Relaxed surfaces of CrMoF6 (R-3)

Miller indices refer to the conventional cell with roughly a = 5.1 Å, c = 13.9 Å. A slab's termination, or an adsorbate's site, needn't be the most stable one. Unless it was free, the lattice is the bulk crystal's, which may come from another functional.

A (01-12) slab (3 Cr, 18 F and 3 Mo atoms), relaxed in r2SCAN+U:
24
Lattice="5.0675 0 0 0 5.475 0 0 0 25.8728" pbc="T T F"
F 1.731 2.528 7.412
F 4.144 1.571 8.696
F 3.502 4.47 8.667
Mo 2.467 2.719 9.173
Cr 4.961 0 9.299
F 1.473 0.951 9.696
F 0.804 3.874 9.683
F 4.297 0.19 11.018
F 3.217 2.936 11.175
F 0.988 2.119 12.417
F 1.651 4.755 12.418
Mo 0 0.392 12.936
Cr 2.534 3.13 12.936
F 3.416 1.505 13.455
F 4.08 4.141 13.456
F 1.85 3.323 14.698
F 0.77 0.595 14.855
F 4.264 2.386 16.19
F 3.594 5.309 16.177
Cr 0.107 0.785 16.574
Mo 2.6 3.541 16.699
F 1.565 1.79 17.206
F 0.923 4.689 17.177
F 3.336 3.732 18.46

A (01-12) slab (3 Cr, 18 F and 3 Mo atoms), relaxed in r2SCAN+U:
24
Lattice="5.0675 0 0 0 5.475 0 0 0 25.5436" pbc="T T F"
F 0.855 0.596 7.426
F 4.202 2.404 8.527
F 3.6 5.202 8.537
Cr 0.079 0.777 9.033
Mo 2.596 3.532 9.113
F 1.574 1.844 9.639
F 0.945 4.624 9.625
F 4.387 0.98 10.842
F 3.255 3.715 10.995
F 1.678 0.066 12.284
F 0.985 2.93 12.273
Mo 0 1.177 12.772
Cr 2.534 3.915 12.772
F 3.39 2.289 13.259
F 4.082 4.899 13.271
F 1.813 4.114 14.549
F 0.681 1.374 14.702
F 3.493 0.51 15.905
F 4.122 3.205 15.918
Mo 2.471 4.297 16.43
Cr 4.988 1.577 16.511
F 1.467 2.627 17.007
F 0.866 5.425 17.017
F 4.212 1.759 18.117

A (11-20) slab (5 Cr, 30 F and 5 Mo atoms, net moment 4 μB), relaxed in r2SCAN+U:
40
Lattice="5.475 0 0 0.7847 7.4188 0 0 0 28.052" pbc="T T F"
F 3.712 0.585 7.433
F 1.045 0.558 8.17
F 3.262 5.589 8.255
Mo 2.689 0.1 8.894
Cr 2.992 3.858 9.093
F 2.906 1.989 9.618
F 1.102 4.144 9.625
F 5.108 6.961 9.977
F 4.15 4.312 10.629
F 2.399 6.939 10.559
F 5.615 1.781 10.808
Cr 5.459 0.013 11.477
Mo 5.852 3.717 11.508
F 0.63 5.665 12.159
F 3.867 0.514 12.384
F 2.181 3.206 12.439
F 1.019 0.507 12.996
F 4.803 3.224 13.234
F 3.347 5.484 13.345
Mo 2.737 0 14.026
Cr 3.13 3.709 14.026
F 2.913 1.935 14.707
F 1.457 4.195 14.818
F 5.241 6.912 15.056
F 4.079 4.213 15.613
F 2.393 6.905 15.668
F 5.63 1.754 15.893
Mo 0.407 3.702 16.544
Cr 0.801 7.405 16.575
F 0.644 5.638 17.244
F 2.11 3.107 17.423
F 3.861 0.479 17.493
F 1.152 0.458 18.075
F 5.158 3.275 18.427
F 3.354 5.43 18.434
Cr 3.268 3.561 18.959
Mo 3.571 7.319 19.158
F 2.998 1.829 19.797
F 5.215 6.861 19.882
F 2.548 6.833 20.619

A (10-14) slab (4 Cr, 24 F and 4 Mo atoms, net moment 4 μB), relaxed in r2SCAN+U:
32
Lattice="5.0675 0 0 0 7.4602 0 0 0 26.3199" pbc="T T F"
F 0.905 4.482 7.46
F 3.465 5.515 8.179
F 4.324 2.957 8.959
Mo 5.008 4.883 8.986
F 0.607 6.807 9.037
Cr 4.949 1.134 9.19
F 3.196 0.519 9.909
F 1.525 4.311 10.14
F 0.917 1.603 10.825
F 4.077 5.177 10.797
Mo 2.514 0.871 11.811
F 3.214 2.824 11.767
Cr 2.509 4.597 11.785
F 1.829 6.378 11.807
F 0.96 3.981 12.692
F 4.208 0.251 12.879
F 3.394 4.919 13.441
F 1.574 1.188 13.628
Cr 0.025 0.573 14.535
Mo 0.019 4.298 14.509
F 0.705 6.252 14.513
F 4.387 2.345 14.553
F 1.617 3.567 15.495
F 3.524 7.453 15.523
F 1.008 0.859 16.18
F 4.406 4.651 16.411
Cr 2.652 4.036 17.13
Mo 2.593 0.287 17.334
F 1.927 5.823 17.283
F 3.277 2.212 17.361
F 4.137 7.115 18.141
F 1.629 0.688 18.86

A (11-26) slab (7 Cr, 42 F and 7 Mo atoms, net moment 4 μB), relaxed in r2SCAN+U:
56
Lattice="7.4602 0 0 -3.4421 8.074 0 0 0 27.9344" pbc="T T F"
F 0.713 2.097 7.524
F -0.159 4.786 7.643
F 2.254 4.093 8.629
Mo 0.345 3.399 8.766
F 4.705 5.533 8.825
F 5.862 2.889 9.051
Cr 4.103 3.714 9.09
F 3.625 8.018 9.172
F -1.124 7.308 10.247
F 0 4.843 10.251
F 0.817 2.262 10.381
Mo 4.316 6.758 10.45
F 3.513 2.671 10.631
Cr 0.573 6.605 10.646
F 2.356 6.007 10.696
F 4.643 0.27 10.922
F 7.411 0.083 11.952
F 6.195 2.483 12.023
F 4.89 5.426 12.087
Cr 0.527 1.86 12.247
Mo 4.264 1.79 12.285
F 0.236 6.404 12.45
F 2.302 1.175 12.514
F 1.166 3.634 12.611
F 3.952 3.372 13.576
F 2.8 5.788 13.749
F 4.956 0.6 13.834
Mo 0.864 5.139 13.967
Cr 4.594 5.139 13.967
F 0.214 1.604 14.101
F -1.073 4.49 14.186
F -2.225 6.906 14.358
F 0.562 6.644 15.324
F 2.868 1.029 15.42
F 1.492 3.874 15.484
Mo 0.905 0.414 15.65
Cr 4.643 0.344 15.688
F 4.298 4.852 15.847
F 2.993 7.795 15.911
F 5.219 2.121 15.982
F 0.526 1.934 17.013
F -0.628 4.271 17.238
Cr 1.154 3.673 17.288
F -1.786 7.607 17.303
Mo 4.872 3.52 17.485
F 0.911 8.016 17.553
F 2.851 2.97 17.687
F 1.728 5.435 17.684
F 5.562 2.26 18.762
Cr -2.375 6.564 18.844
F 3.326 7.389 18.883
F 4.483 4.745 19.11
Mo 1.383 6.879 19.168
F -0.526 6.185 19.306
F 1.886 5.492 20.291
F 4.457 0.107 20.41
